Relaxed crystal structures

NaTc12Br25 (P-1), relaxed in r2SCAN+rVV10:
{"group": "P-1", "cell": {"a": 9.513, "b": 10.536, "c": 11.238, "alpha": 83.9, "beta": 74.34, "gamma": 87}, "sites": [["Na", "1a", 0, 0, 0], ["Tc", "2i", 0.2513, 0.1178, 0.2799], ["Tc", "2i", 0.2654, 0.2985, 0.4279], ["Tc", "2i", 0.3257, 0.2524, 0.1206], ["Tc", "2i", 0.3426, 0.4312, 0.266], ["Tc", "2i", 0.4304, 0.7269, 0.8091], ["Tc", "2i", 0.4925, 0.1412, 0.3532], ["Br", "1e", 0.5, 0.5, 0], ["Br", "2i", 0.0311, 0.218, 0.4119], ["Br", "2i", 0.0927, 0.957, 0.2331], ["Br", "2i", 0.1282, 0.4155, 0.6035], ["Br", "2i", 0.1391, 0.4287, 0.1645], ["Br", "2i", 0.1578, 0.7445, 0.8847], ["Br", "2i", 0.23, 0.2065, 0.9406], ["Br", "2i", 0.2685, 0.6525, 0.3148], ["Br", "2i", 0.2901, 0.9745, 0.5915], ["Br", "2i", 0.4055, 0.5261, 0.7206], ["Br", "2i", 0.435, 0.8447, 0.9861], ["Br", "2i", 0.4463, 0.9505, 0.26], ["Br", "2i", 0.4714, 0.2788, 0.524]]}

NaGaBr4 (Pnma), relaxed in r2SCAN+rVV10:
{"group": "Pnma", "cell": {"a": 13.687, "b": 7.375, "c": 7.347}, "sites": [["Na", "4c", 0.1534, 0.25, 0.0498], ["Ga", "4c", 0.3992, 0.25, 0.2975], ["Br", "4c", 0.0373, 0.25, 0.3847], ["Br", "4c", 0.4475, 0.25, 0.6033], ["Br", "8d", 0.201, 0.4988, 0.7345]]}

NaInBr4 (P212121), relaxed in r2SCAN+rVV10:
{"group": "P2_12_12_1", "cell": {"a": 6.721, "b": 10.326, "c": 10.835}, "sites": [["Na", "4a", 0.0561, 0.0317, 0.1463], ["In", "4a", 0.0291, 0.7435, 0.7867], ["Br", "4a", 0.1474, 0.5491, 0.9068], ["Br", "4a", 0.153, 0.7522, 0.2088], ["Br", "4a", 0.177, 0.946, 0.8842], ["Br", "4a", 0.1894, 0.743, 0.5766]]}

NaInBr4 (P212121), relaxed in r2SCAN:
{"group": "P2_12_12_1", "cell": {"a": 6.793, "b": 10.559, "c": 11.133}, "sites": [["Na", "4a", 0.0623, 0.0249, 0.1521], ["In", "4a", 0.0387, 0.746, 0.7885], ["Br", "4a", 0.1544, 0.5535, 0.9028], ["Br", "4a", 0.1659, 0.7517, 0.2111], ["Br", "4a", 0.1774, 0.9449, 0.8862], ["Br", "4a", 0.1953, 0.7495, 0.5832]]}
